Relaxed structures: C2/m Nb6C5(11-1) on Fm-3m TiC(100)

2 cells of Nb6C5(11-1) on 7 of TiC(100), with [112] along [01-3]; the film is strained by +2.3% and −3.0% in the plane and +0.5% along its normal. The learned potential PET-MAD placed the film on the substrate, for up to three pairs of terminations. DFT then relaxed up to 6 Å on each side of the interface, with the rest of the substrate held and the rest of the film rigid, and the same atoms of each slab alone.

The interface (72 C, 36 Nb and 42 Ti atoms), relaxed in r2SCAN+rVV10:
150
Lattice="3.0589 6.1178 0 -9.1767 3.0589 0 0 0 38.4" pbc="T T F"
C -0.001 0 7.467
C -6.119 3.059 7.467
C -3.06 3.059 7.467
C -0.001 3.059 7.467
C -6.119 6.118 7.467
C -3.06 6.118 7.467
C -0.001 6.118 7.467
Ti -4.59 1.53 7.568
Ti -1.531 1.53 7.568
Ti -7.649 4.589 7.568
Ti -4.59 4.589 7.568
Ti -1.531 4.589 7.568
Ti 1.528 4.589 7.568
Ti -4.59 7.648 7.568
C -1.531 1.529 9.64
C -7.649 4.588 9.64
C -4.59 4.588 9.64
C -1.531 4.588 9.64
C 1.528 4.588 9.64
C -4.59 7.647 9.64
C -1.531 7.647 9.64
Ti -0.001 0.002 9.657
Ti -6.119 3.061 9.657
Ti -3.06 3.061 9.657
Ti -0.001 3.061 9.657
Ti -6.119 6.12 9.657
Ti -3.06 6.12 9.657
Ti -0.001 6.12 9.657
Ti -4.589 1.532 11.801
Ti -1.53 1.532 11.801
C -6.118 3.058 11.793
C -3.059 3.058 11.793
C 0 3.058 11.793
Ti -7.648 4.591 11.801
Ti -4.589 4.591 11.801
Ti -1.53 4.591 11.801
Ti 1.528 4.591 11.801
C -6.118 6.117 11.793
C -3.059 6.117 11.793
C 0 6.117 11.793
C 3.058 6.117 11.793
Ti -4.589 7.649 11.801
Ti -6.118 3.066 13.932
Ti -3.052 3.064 13.944
Ti -6.124 6.131 13.95
Ti 3.049 6.119 13.938
C -4.589 1.538 13.967
C -1.534 1.53 13.967
Ti -0.008 3.069 13.959
C -7.648 4.596 13.97
C -4.582 4.599 13.979
C -1.531 4.589 13.97
C 1.524 4.587 13.961
Ti -3.059 6.119 13.951
Ti -0.002 6.116 13.958
C -4.59 7.652 13.963
C -0.011 0.005 16.078
Ti -4.591 1.541 16.064
Ti -1.528 1.522 16.089
C -6.115 3.09 16.083
C -3.054 3.071 16.128
Ti -7.648 4.614 16.062
Ti -4.576 4.628 16.076
Ti -1.531 4.601 16.121
Ti 1.509 4.572 16.11
C -0.02 6.121 16.129
Ti -4.595 7.633 16.072
C -0.002 3.052 16.165
C -6.113 6.117 16.184
C -3.066 6.138 16.151
Ti -6.172 3.084 18.073
Ti -3.075 3.064 18.131
Ti -6.106 9.162 18.068
Ti -0.046 6.116 18.203
Ti 0.042 3.042 18.302
C 1.505 4.534 18.256
C -1.508 4.579 18.328
Ti -6.142 6.17 18.333
Ti -3.003 6.252 18.269
C -4.592 7.729 18.3
C -1.538 1.486 18.366
C -4.587 1.619 18.353
C -7.654 4.538 18.393
C -4.611 4.581 18.506
C -1.448 0.798 19.584
C -3.83 4.914 19.676
Nb 1.363 4.897 20.435
Nb -4.777 3.202 20.501
Nb -1.799 4.166 20.515
Nb -4.725 8.561 20.48
C 0.124 3.204 20.921
C -5.978 6.967 20.987
C -2.91 2.439 21.094
C -2.943 7.692 21.14
Nb -1.029 1.477 21.624
Nb -4.061 5.929 21.598
Nb -7.173 5.341 21.82
Nb -1.015 6.868 21.889
C -8.222 3.537 22.347
C -5.208 4.28 22.43
C -2.113 5.077 22.426
C 0.953 5.849 22.422
Nb -0.16 4.159 23.043
Nb -6.293 2.615 23.09
Nb -3.32 3.424 23.117
Nb -6.37 8.025 23.07
C -7.395 6.177 23.734
C -4.341 1.58 23.781
Nb -8.439 4.355 24.451
Nb -5.472 5.168 24.491
Nb -2.319 5.877 24.468
Nb 0.659 6.689 24.5
C -6.581 3.494 25.12
C -3.535 4.236 25.145
C -0.451 5.011 25.106
C 2.593 5.759 25.12
Nb -4.627 2.458 25.682
Nb 1.49 3.988 25.682
Nb -1.594 3.323 25.905
Nb -4.652 7.911 25.905
C -2.695 1.524 26.455
C 0.347 2.269 26.47
C -5.754 6.112 26.455
C -2.712 6.857 26.47
Nb -0.77 0.576 27.122
Nb -3.829 5.164 27.122
Nb -6.944 4.443 27.156
Nb -0.826 5.973 27.156
C -1.887 4.159 27.834
C -4.946 8.747 27.834
Nb -2.933 2.337 28.472
Nb 0.06 3.157 28.476
Nb -5.992 6.925 28.472
Nb -2.999 7.746 28.476
C -1.053 1.443 29.175
C -7.171 5.251 29.192
C -4.112 6.031 29.175
C -1.053 6.781 29.192
Nb -8.27 3.437 29.75
Nb -5.228 4.264 29.824
Nb -2.152 4.966 29.75
Nb 0.89 5.793 29.824
C -6.37 2.568 30.596
C -3.345 3.332 30.598
C -0.252 4.097 30.596
C -6.404 7.92 30.598
Nb -4.471 1.643 30.976
Nb -1.422 2.397 31.011
Nb -7.53 6.232 30.976
Nb -4.481 6.985 31.011

The strained slab of C2/m Nb6C5(11-1) alone (30 C and 36 Nb atoms), relaxed in r2SCAN+rVV10:
66
Lattice="3.0589 6.1178 0 -9.1767 3.0589 0 0 0 25.6" pbc="T T F"
C -0.6 0.366 7.207
C -3.659 4.954 7.207
Nb -4.813 3.382 7.903
Nb 1.304 4.912 7.903
Nb -1.891 4.132 7.952
Nb -4.95 8.721 7.952
C 0.097 3.228 8.354
C -2.962 7.817 8.354
C -2.987 2.47 8.45
C -6.046 7.059 8.45
Nb -0.984 1.432 8.906
Nb -4.043 6.02 8.905
Nb -7.192 5.395 9.245
Nb -1.074 6.925 9.245
C -8.268 3.573 9.783
C -5.223 4.336 9.78
C -2.15 5.102 9.783
C 0.895 5.865 9.78
Nb -6.332 2.645 10.473
Nb -3.37 3.461 10.507
Nb -0.214 4.175 10.473
Nb -6.429 8.049 10.507
C -4.387 1.622 11.143
C -7.446 6.211 11.143
Nb -8.481 4.389 11.844
Nb -2.363 5.919 11.844
Nb -5.504 5.202 11.871
Nb 0.614 6.731 11.871
C -6.617 3.535 12.504
C -3.576 4.277 12.532
C -0.5 5.065 12.504
C 2.542 5.806 12.532
Nb -4.671 2.499 13.071
Nb 1.446 4.028 13.071
Nb -1.638 3.363 13.294
Nb -4.696 7.952 13.294
C -2.739 1.564 13.844
C -5.798 6.153 13.844
C 0.303 2.309 13.859
C -2.755 6.898 13.859
Nb -0.814 0.616 14.511
Nb -6.988 4.484 14.544
Nb -3.873 5.205 14.511
Nb -0.87 6.013 14.544
C -1.931 4.199 15.223
C -4.99 8.787 15.223
Nb -2.977 2.377 15.861
Nb 0.016 3.198 15.865
Nb -6.036 6.966 15.861
Nb -3.043 7.786 15.865
C -1.097 1.483 16.563
C -7.215 5.292 16.58
C -4.156 6.072 16.563
C -1.097 6.821 16.58
Nb -8.313 3.477 17.139
Nb -2.196 5.007 17.139
Nb -5.272 4.304 17.213
Nb 0.846 5.834 17.213
C -6.414 2.609 17.985
C -3.389 3.372 17.986
C -0.296 4.138 17.985
C -6.448 7.961 17.986
Nb -4.515 1.684 18.364
Nb -1.466 2.437 18.4
Nb 1.602 3.213 18.364
Nb -4.525 7.026 18.4

The interface (72 C, 36 Nb and 42 Ti atoms), relaxed in r2SCAN+rVV10:
150
Lattice="3.0589 6.1178 0 -9.1767 3.0589 0 0 0 38.4" pbc="T T F"
C -0.001 0 7.126
C -6.119 3.059 7.126
C -3.06 3.059 7.126
C -0.001 3.059 7.126
C -6.119 6.118 7.126
C -3.06 6.118 7.126
C -0.001 6.118 7.126
Ti -4.59 1.53 7.227
Ti -1.531 1.53 7.227
Ti -7.649 4.589 7.227
Ti -4.59 4.589 7.227
Ti -1.531 4.589 7.227
Ti 1.528 4.589 7.227
Ti -4.59 7.648 7.227
Ti -0.001 0.002 9.316
C -1.531 1.529 9.3
Ti -6.119 3.061 9.316
Ti -3.06 3.061 9.316
Ti -0.001 3.061 9.316
C -7.649 4.588 9.3
C -4.59 4.588 9.3
C -1.531 4.588 9.3
C 1.528 4.588 9.3
Ti -6.119 6.12 9.316
Ti -3.06 6.12 9.316
Ti -0.001 6.12 9.316
C -4.59 7.647 9.3
C -1.531 7.647 9.3
Ti -4.589 1.532 11.461
Ti -1.53 1.532 11.461
C -6.118 3.058 11.453
C -3.059 3.058 11.453
C 0 3.058 11.453
Ti -7.648 4.591 11.461
Ti -4.589 4.591 11.461
Ti -1.53 4.591 11.461
Ti 1.528 4.591 11.461
C -6.118 6.117 11.453
C -3.059 6.117 11.453
C 0 6.117 11.453
C 3.058 6.117 11.453
Ti -4.589 7.649 11.461
Ti 0.001 0.001 13.603
C -1.528 1.527 13.631
Ti -6.117 3.06 13.615
Ti -3.058 3.059 13.617
Ti -0.004 3.052 13.615
C -7.647 4.586 13.631
C -4.592 4.58 13.627
C -1.536 4.578 13.623
C 1.527 4.581 13.623
Ti -6.121 6.105 13.612
Ti -3.064 6.103 13.608
Ti -0.002 6.112 13.598
C -4.589 7.641 13.625
C -1.53 7.642 13.632
Ti -4.586 1.533 15.731
Ti 1.52 4.566 15.729
C -0.007 6.113 15.733
Ti -4.58 7.632 15.726
Ti -1.524 1.54 15.758
C -6.106 3.041 15.812
C -3.056 3.039 15.842
C -0.002 3.045 15.838
Ti -7.642 4.587 15.773
Ti -4.601 4.556 15.777
Ti -1.552 4.553 15.765
C -6.13 6.103 15.812
C -3.076 6.105 15.769
C -6.111 9.168 15.755
Ti -0.02 6.116 17.719
Ti -3.102 6.134 17.808
Ti -6.11 9.117 17.758
Ti -6.084 2.955 17.93
C -1.518 4.606 17.946
Ti -6.149 6.145 17.894
Ti -2.996 3.01 18.029
Ti 0.013 3.079 17.974
C -7.683 4.552 18.028
C -4.607 4.573 17.976
C 1.545 4.622 17.966
C -4.58 7.619 17.974
C -1.532 7.561 18.049
C -1.542 1.451 18.071
Nb -1.592 5.316 20.049
Nb -7.774 4.03 20.107
Nb -4.674 4.643 20.052
Nb 1.422 6.201 20.051
C -5.915 3.031 20.5
C -2.815 3.709 20.542
C 0.283 4.499 20.613
C -5.883 8.444 20.557
Nb -3.967 7.357 20.967
Nb -0.855 2.782 21.276
Nb -3.97 2.084 21.382
Nb -6.991 6.724 21.394
C -2.02 6.449 21.903
C -2.025 1.076 21.989
C -8.099 4.934 22.01
C -5.041 5.697 21.98
Nb -6.173 3.99 22.621
Nb -3.189 4.811 22.639
Nb -0.064 5.507 22.647
Nb -0.159 0.232 22.66
C -4.234 2.951 23.285
C 1.907 4.503 23.313
Nb -2.304 1.973 24.04
Nb 0.85 2.694 24.02
Nb -5.354 6.546 24.049
Nb -2.214 7.258 23.996
C -0.356 1.027 24.692
C -6.458 4.866 24.662
C -3.422 5.616 24.673
C -0.351 6.405 24.665
Nb -4.522 3.833 25.227
Nb 1.596 5.363 25.227
Nb -7.606 3.169 25.451
Nb -1.488 4.698 25.451
C -5.657 2.137 26.024
C -2.578 2.915 26.011
C 0.461 3.667 26.024
C -5.637 7.503 26.011
Nb -0.644 1.973 26.654
Nb -6.854 5.842 26.691
Nb -3.703 6.562 26.654
Nb -0.737 7.371 26.691
C -7.892 4.023 27.379
C -1.774 5.552 27.379
Nb -2.806 3.719 28.003
Nb -5.865 8.307 28.003
Nb -5.966 2.994 28.059
Nb 0.152 4.524 28.059
C -4.015 2.073 28.747
C -7.074 6.661 28.747
C -0.951 2.833 28.752
C -4.01 7.421 28.752
Nb -8.151 4.824 29.274
Nb -2.034 6.353 29.274
Nb -2.109 1.127 29.628
Nb -5.168 5.716 29.628
C -0.138 0.133 30.108
C -3.197 4.721 30.108
C -6.261 3.932 30.16
C -0.143 5.461 30.16
Nb -4.261 3.025 30.582
Nb -1.371 3.783 30.618
Nb 1.857 4.555 30.582
Nb -4.43 8.371 30.618
C -2.497 2.179 31.323
C -5.556 6.767 31.323

The strained slab of C2/m Nb6C5(11-1) alone (30 C and 36 Nb atoms), relaxed in r2SCAN+rVV10:
66
Lattice="3.0589 6.1178 0 -9.1767 3.0589 0 0 0 25.6" pbc="T T F"
Nb -7.805 3.861 7.241
Nb -4.745 4.639 7.203
Nb -1.687 5.39 7.241
Nb 1.373 6.169 7.203
C -5.897 2.951 7.579
C -2.845 3.722 7.571
C 0.22 4.481 7.579
C -5.903 8.31 7.571
Nb -0.914 2.765 8.308
Nb -3.973 7.353 8.308
Nb -3.993 2.078 8.458
Nb -7.052 6.666 8.458
C -2.044 1.007 9.05
C -8.138 4.849 9.019
C -5.103 5.596 9.05
C -2.02 6.378 9.019
Nb -0.166 0.127 9.735
Nb -6.214 3.887 9.709
Nb -3.225 4.715 9.735
Nb -0.096 5.417 9.709
C -4.251 2.883 10.382
C 1.867 4.412 10.382
Nb -2.322 1.872 11.11
Nb 0.817 2.592 11.067
Nb -5.38 6.46 11.11
Nb -2.242 7.181 11.067
C -6.491 4.781 11.736
C -0.373 6.31 11.736
C -0.387 0.939 11.756
C -3.446 5.527 11.756
Nb -4.551 3.741 12.301
Nb 1.567 5.271 12.301
Nb -7.635 3.077 12.525
Nb -1.517 4.606 12.525
C -5.686 2.045 13.098
C -2.607 2.823 13.085
C 0.432 3.574 13.098
C -5.666 7.411 13.085
Nb -0.673 1.881 13.728
Nb -3.732 6.469 13.728
Nb -6.883 5.75 13.765
Nb -0.766 7.279 13.765
C -7.921 3.931 14.453
C -1.803 5.46 14.453
Nb -5.995 2.902 15.133
Nb -2.835 3.627 15.077
Nb 0.123 4.432 15.133
Nb -5.894 8.215 15.077
C -4.044 1.981 15.821
C -0.98 2.741 15.826
C -7.103 6.569 15.821
C -4.039 7.329 15.826
Nb -8.18 4.731 16.348
Nb -2.063 6.261 16.348
Nb -2.138 1.035 16.702
Nb -5.197 5.624 16.702
C -6.29 3.84 17.234
C -3.226 4.629 17.181
C -0.172 5.369 17.234
C 2.892 6.158 17.181
Nb -4.29 2.933 17.656
Nb -1.4 3.691 17.692
Nb 1.828 4.463 17.656
Nb -4.459 8.279 17.692
C -2.526 2.087 18.396
C -5.585 6.675 18.396
